Relaxed surfaces of SnI4 (Pa-3)

Miller indices refer to the conventional cell with roughly a = 11.9 Å. A slab's termination, or an adsorbate's site, needn't be the most stable one. Unless it was free, the lattice is the bulk crystal's, which may come from another functional.

A (211) slab (96 I and 24 Sn atoms), relaxed in r2SCAN+rVV10:
120
Lattice="16.8707 0 0 0 20.6623 0 0 0 31.4629" pbc="T T F"
I 2.266 1.582 6.894
I 4.26 4.957 8.049
I 12.697 4.863 8.131
I 8.613 5.094 8.116
I 0.252 15.312 8.093
I 14.823 8.619 9.346
Sn 2.144 0.768 9.45
Sn 6.384 5.926 9.359
I 6.376 8.608 9.396
I 10.478 8.577 9.435
I 10.595 18.708 9.447
I 6.232 18.793 9.432
I 2.052 8.505 9.452
I 2.081 18.744 9.473
I 8.434 1.705 10.625
I 16.782 1.725 10.577
I 4.106 11.94 10.611
Sn 12.693 4.113 10.709
Sn 12.671 9.5 10.675
I 0.028 11.882 10.734
I 8.454 11.943 10.662
I 12.622 12.179 10.706
Sn 0.052 14.558 10.665
Sn 8.422 19.688 10.698
I 12.682 1.434 10.82
I 4.255 1.66 10.836
I 14.673 15.574 11.713
I 6.282 15.55 11.841
I 6.389 5.025 11.891
I 14.89 5.073 11.904
Sn 6.263 12.874 11.901
I 2.057 4.988 11.987
I 10.527 5.051 11.987
Sn 2.065 7.666 12.007
I 2.163 15.51 12.018
I 10.638 15.502 11.996
I 8.463 8.611 13.098
I 12.723 8.62 13.214
I 0.13 18.888 13.22
I 4.14 18.895 13.199
I 12.652 18.865 13.164
I 4.232 8.599 13.285
I 16.76 8.587 13.269
I 8.415 18.895 13.257
I 6.364 1.763 14.356
I 6.234 12.009 14.447
I 10.524 1.788 14.456
I 14.85 1.799 14.513
I 14.702 11.984 14.516
Sn 10.591 14.618 14.535
Sn 14.81 19.778 14.475
I 1.991 1.729 14.551
I 10.578 11.936 14.573
I 2.192 11.98 14.588
I 8.478 5.078 15.642
I 12.563 5.139 15.617
Sn 8.444 7.761 15.643
Sn 4.225 2.645 15.726
I 0.041 5.082 15.724
I 4.213 5.324 15.727
I 4.223 15.339 15.736
I 8.395 15.58 15.739
Sn 4.21 18.017 15.737
Sn 16.862 12.902 15.82
I 12.743 15.523 15.846
I 16.829 15.584 15.821
Sn 14.715 6.044 16.928
I 6.243 8.682 16.875
I 10.605 8.679 16.947
I 14.728 8.726 16.89
I 6.444 18.933 16.912
Sn 10.496 0.884 16.988
I 2.202 8.653 17.016
I 10.456 18.863 16.95
I 14.782 18.874 17.007
I 2.072 18.899 17.107
I 0.021 1.767 18.205
I 8.305 1.774 18.243
I 12.583 12.042 18.249
I 4.204 12.063 18.178
I 8.546 12.075 18.194
I 4.295 1.768 18.264
I 12.654 1.798 18.299
I 16.843 12.051 18.365
I 6.272 5.152 19.445
I 14.668 5.161 19.467
Sn 6.37 12.996 19.456
I 14.779 15.611 19.476
I 6.378 15.674 19.476
I 2.153 5.113 19.622
Sn 2.172 7.788 19.562
I 2.047 15.637 19.572
I 10.416 15.59 19.559
I 10.633 5.089 19.75
I 4.181 19.002 20.627
I 12.624 19.228 20.643
I 8.408 8.78 20.729
Sn 0.013 0.974 20.765
Sn 8.383 6.104 20.798
I 12.685 8.484 20.756
I 16.852 8.719 20.801
Sn 12.636 11.163 20.788
Sn 12.613 16.55 20.754
I 0.002 18.957 20.837
I 4.329 8.722 20.852
I 8.524 18.938 20.886
I 2.203 1.869 22.031
I 6.355 1.918 21.99
I 14.711 1.954 22.015
I 14.828 12.085 22.028
I 6.383 12.157 22.011
Sn 6.292 19.895 22.013
I 10.483 12.044 22.117
I 2.059 12.054 22.067
Sn 2.052 14.736 22.104
I 16.693 15.568 23.347
I 12.61 15.799 23.332
I 8.183 5.35 23.37
I 4.175 15.705 23.414
I 6.17 19.08 24.569

A (111) slab (64 I and 16 Sn atoms), relaxed in r2SCAN+rVV10:
80
Lattice="16.8707 0 0 8.4354 14.6105 0 0 0 31.4538" pbc="T T F"
I 10.376 3.268 6.917
I 6.077 3.991 6.917
I 8.853 7.352 6.917
Sn 8.435 4.87 7.856
I 6.221 1.269 10.245
I 12.661 4.753 10.245
I 6.424 8.589 10.245
I 10.651 1.207 10.427
I 4.155 4.783 10.427
I 17.017 4.771 10.382
I 10.5 8.62 10.427
I 14.84 8.552 10.376
I 18.915 8.576 10.376
I 12.494 12.098 10.382
I 16.857 12.093 10.376
I 21.101 12.352 10.382
I 8.435 4.87 10.524
Sn 14.8 6.013 11.239
Sn 21.134 9.811 11.239
Sn 14.678 13.397 11.239
Sn 10.601 1.227 13.111
Sn 4.197 4.816 13.111
Sn 10.508 8.568 13.111
I 16.871 9.74 13.835
I 8.404 2.531 13.927
I 10.477 6.013 13.927
I 14.772 6.01 13.924
I 6.425 6.067 13.927
I 21.151 9.788 13.924
I 14.69 13.423 13.924
I 4.238 2.311 14.044
I 12.75 2.514 14.044
I 16.865 2.52 14.024
I 8.318 9.785 14.044
I 23.126 13.346 14.024
I 10.621 13.355 14.024
I 18.91 6.086 14.071
I 12.686 9.802 14.071
I 19.016 13.334 14.071
Sn 0 0 14.939
Sn 16.871 9.74 16.515
I 14.832 3.655 17.382
I 16.876 7.22 17.43
I 20.991 7.226 17.409
I 12.633 7.429 17.409
I 14.685 10.996 17.43
I 19.051 11.005 17.43
I 23.161 11.017 17.382
I 12.62 14.549 17.382
I 16.988 14.566 17.409
I 6.394 3.727 17.527
I 10.446 3.673 17.527
I 18.97 3.73 17.53
I 8.467 7.21 17.527
I 10.616 10.928 17.53
I 21.026 14.563 17.53
I 0 0 17.619
Sn 6.363 1.173 18.343
Sn 12.674 4.924 18.343
Sn 6.269 8.513 18.343
Sn 18.941 3.728 20.215
Sn 10.628 10.954 20.215
Sn 21.043 14.54 20.215
I 8.435 4.87 20.93
I 6.37 1.12 21.026
I 12.716 4.957 21.026
I 6.22 8.534 21.026
I 2.03 1.188 21.078
I 14.826 1.164 21.078
I 16.724 4.969 21.071
I 21.076 11.999 21.071
I 8.449 12.258 21.078
I 12.812 12.253 21.071
I 10.447 1.152 21.209
I 4.209 4.988 21.209
I 10.65 8.471 21.209
Sn 8.435 4.87 23.598
I 8.018 2.388 24.537
I 10.793 5.749 24.537
I 6.495 6.473 24.537

A (100) slab (32 I and 8 Sn atoms), relaxed in r2SCAN+rVV10:
40
Lattice="11.9294 0 0 0 11.9294 0 0 0 26.2957" pbc="T T F"
I 3.097 0.043 6.914
I 11.861 3.031 6.942
I 2.868 6.007 6.914
I 6.033 8.996 6.942
Sn 1.506 1.503 8.501
Sn 4.459 7.468 8.501
I 9.047 3.072 10.041
I 5.985 5.856 10.004
I 11.879 5.922 9.967
I 8.847 9.037 10.041
I 11.909 11.82 10.004
I 6.015 11.887 9.967
I 2.985 3.045 10.111
I 2.98 9.009 10.111
Sn 7.496 1.511 11.572
Sn 10.398 7.476 11.572
I 5.898 3.061 13.076
I 3.084 5.931 13.102
I 0.066 9.025 13.076
I 2.881 11.896 13.102
I 9.049 0.034 13.193
I 11.863 2.904 13.22
I 8.845 5.999 13.193
I 6.031 8.869 13.22
Sn 1.531 4.453 14.724
Sn 4.434 10.418 14.724
I 8.949 2.92 16.185
I 8.945 8.885 16.185
I 5.914 0.043 16.329
I 0.02 0.109 16.291
I 3.083 2.892 16.255
I 0.051 6.008 16.329
I 5.944 6.074 16.291
I 2.882 8.857 16.255
Sn 7.471 4.462 17.795
Sn 10.423 10.427 17.795
I 5.897 2.933 19.354
I 9.062 5.922 19.382
I 0.068 8.898 19.354
I 8.832 11.887 19.382

A (221) slab (96 I and 24 Sn atoms), relaxed in r2SCAN+rVV10:
120
Lattice="16.8707 0 0 8.4354 25.3061 0 0 0 30.3526" pbc="T T F"
I 10.38 2.277 6.938
I 8.615 11.363 8.01
I 12.488 23.833 8.019
I 14.626 20.456 8.931
I 6.229 7.843 8.999
I 19.141 20.56 9.043
I 10.617 7.635 9.055
Sn 10.47 2.862 9.55
Sn 8.489 9.182 9.571
I 16.818 4.253 9.984
I 16.887 16.843 10.035
I 21.088 17.043 9.959
I 12.697 4.276 10.072
I 12.528 16.792 10.06
I 8.3 4.289 10.222
Sn 14.693 18.308 10.523
Sn 12.605 24.594 10.59
I 6.418 13.395 10.915
I 10.546 0.604 10.988
I 6.364 0.778 10.971
I 14.839 13.429 11.049
I 18.915 13.405 11.012
I 10.489 13.478 11.042
I 1.992 0.769 11.129
Sn 21.123 14.846 11.502
Sn 19.044 21.213 11.644
I 12.659 9.741 11.911
I 17.033 9.778 12.016
I 4.227 9.753 12.084
I 16.835 22.661 12.091
I 8.472 9.873 12.154
I 12.678 22.467 12.215
I 8.451 22.656 12.191
I 21.219 22.66 12.242
Sn 14.819 11.194 12.536
Sn 16.859 4.92 12.589
I 6.274 6.311 13.015
I 2.195 6.366 13.03
I 10.592 6.267 13.137
I 14.671 6.369 13.126
I 14.693 19.043 13.109
I 10.612 18.989 13.152
I 19.02 19.014 13.185
I 23.125 18.96 13.188
Sn 10.507 14.118 13.651
Sn 8.427 20.44 13.714
I 16.869 15.44 14.044
I 16.856 2.688 14.074
I 12.614 2.926 14.116
I 21.13 15.567 14.092
I 4.102 2.688 14.197
I 8.456 2.668 14.22
I 8.32 15.548 14.23
I 12.683 15.573 14.246
Sn 6.279 4.179 14.65
Sn 4.223 10.491 14.67
I 6.434 11.94 15.126
I 10.491 11.863 15.107
I 14.797 11.872 15.139
I 23.26 24.594 15.144
I 18.917 11.959 15.208
I 18.872 24.613 15.227
I 10.509 24.681 15.214
I 14.815 24.69 15.246
Sn 12.648 0.756 15.682
Sn 10.592 7.068 15.703
I 8.415 8.579 16.133
I 12.623 20.98 16.107
I 16.986 21.005 16.123
I 4.257 8.321 16.237
I 12.768 8.56 16.156
I 16.885 8.559 16.279
I 21.047 20.986 16.26
I 8.437 21.113 16.309
Sn 16.879 16.114 16.639
Sn 14.799 22.435 16.702
I 2.2 4.878 17.227
I 6.279 4.98 17.216
I 6.286 17.539 17.167
I 10.613 17.51 17.244
I 14.694 17.564 17.201
I 19.052 17.593 17.165
I 10.597 4.937 17.337
I 14.675 4.881 17.322
Sn 2.051 0.053 17.817
Sn 16.883 6.327 17.764
I 20.958 13.894 18.111
I 12.629 14.086 18.137
I 8.399 1.374 18.199
I 16.855 13.897 18.162
I 12.644 1.494 18.269
I 16.708 1.469 18.337
I 8.471 13.892 18.261
I 4.212 1.506 18.442
Sn 6.262 15.34 18.709
Sn 21.054 21.707 18.851
I 14.878 10.478 19.224
I 10.467 23.125 19.304
I 14.817 23.075 19.31
I 23.261 23.148 19.341
I 10.507 10.469 19.381
I 6.324 10.643 19.364
I 18.888 23.158 19.438
Sn 12.701 11.96 19.762
Sn 10.613 18.245 19.829
I 8.571 6.958 20.131
I 4.174 6.971 20.281
I 8.419 19.71 20.317
I 12.778 19.761 20.293
I 16.923 6.994 20.369
I 21.089 19.51 20.393
Sn 8.382 2.065 20.781
Sn 6.401 8.385 20.803
I 6.254 3.612 21.298
I 6.165 15.994 21.31
I 10.641 3.404 21.354
I 10.68 16.097 21.421
I 12.818 12.72 22.334
I 16.692 25.19 22.342
I 6.49 8.97 23.415

A (110) slab (64 I and 16 Sn atoms), relaxed in r2SCAN+rVV10:
80
Lattice="11.9294 0 0 0 16.8707 0 0 0 35.4293" pbc="T T F"
I 3.056 0.091 6.877
I 6.081 14.906 8.901
I 5.964 10.37 8.973
I 11.854 14.754 9.001
Sn 1.508 0.046 9.066
I 11.922 2.27 9.058
I 2.842 12.635 11.015
I 8.94 8.478 11.092
Sn 4.392 10.456 11.149
I 2.916 4.194 11.193
I 2.855 8.266 11.193
I 9.053 12.647 11.208
Sn 7.506 14.846 11.166
I 9.052 0.163 11.289
I 3.012 16.837 11.274
I 11.873 2.159 13.307
I 0.014 6.219 13.281
Sn 10.43 8.427 13.326
I 5.894 14.808 13.313
I 6.003 2.028 13.365
Sn 4.459 4.219 13.397
I 6.032 6.39 13.404
I 5.902 10.51 13.373
I 0.021 10.633 13.372
I 11.862 14.698 13.371
I 3.103 0.03 15.455
I 8.84 8.415 15.493
I 3.083 12.546 15.488
I 9.009 12.667 15.456
Sn 1.528 14.727 15.53
Sn 10.404 2.153 15.558
I 2.931 4.208 15.598
I 8.853 4.334 15.621
I 3.087 8.458 15.569
I 8.838 16.844 15.637
I 5.928 10.478 17.629
I 6.046 2.047 17.72
I 0.081 2.171 17.709
I 11.923 6.233 17.733
I 6.007 6.361 17.659
Sn 7.494 12.656 17.669
I 5.958 14.855 17.697
Sn 1.53 8.432 17.76
I 11.892 10.61 17.801
I 0.042 14.727 17.77
I 8.896 0.01 19.831
I 2.873 4.244 19.792
I 2.888 16.755 19.808
Sn 4.439 2.065 19.871
Sn 7.493 6.361 19.899
I 9.047 8.543 19.941
I 9.052 12.631 19.86
I 2.875 12.673 19.937
I 9.068 4.188 19.975
I 3.044 8.421 19.973
Sn 10.424 -0.002 22.033
I 0.067 14.698 22.025
I 5.908 2.058 22.122
I 0.038 2.19 22.064
I 11.859 6.281 22.116
I 5.897 6.39 22.058
I 5.985 10.455 22.057
I 11.867 10.578 22.056
Sn 4.465 12.662 22.103
I 5.979 14.869 22.149
I 3.087 4.055 24.14
I 8.881 0.024 24.236
I 8.977 4.251 24.156
I 3.089 8.441 24.221
I 8.82 12.823 24.237
Sn 1.541 6.243 24.264
Sn 10.357 10.632 24.28
I 2.975 12.61 24.338
I 8.807 8.453 24.415
I 5.958 1.948 26.371
Sn 7.473 4.172 26.363
I 5.89 6.335 26.428
I 0.117 6.183 26.528
I -0.001 10.718 26.457
I 9.021 4.127 28.553
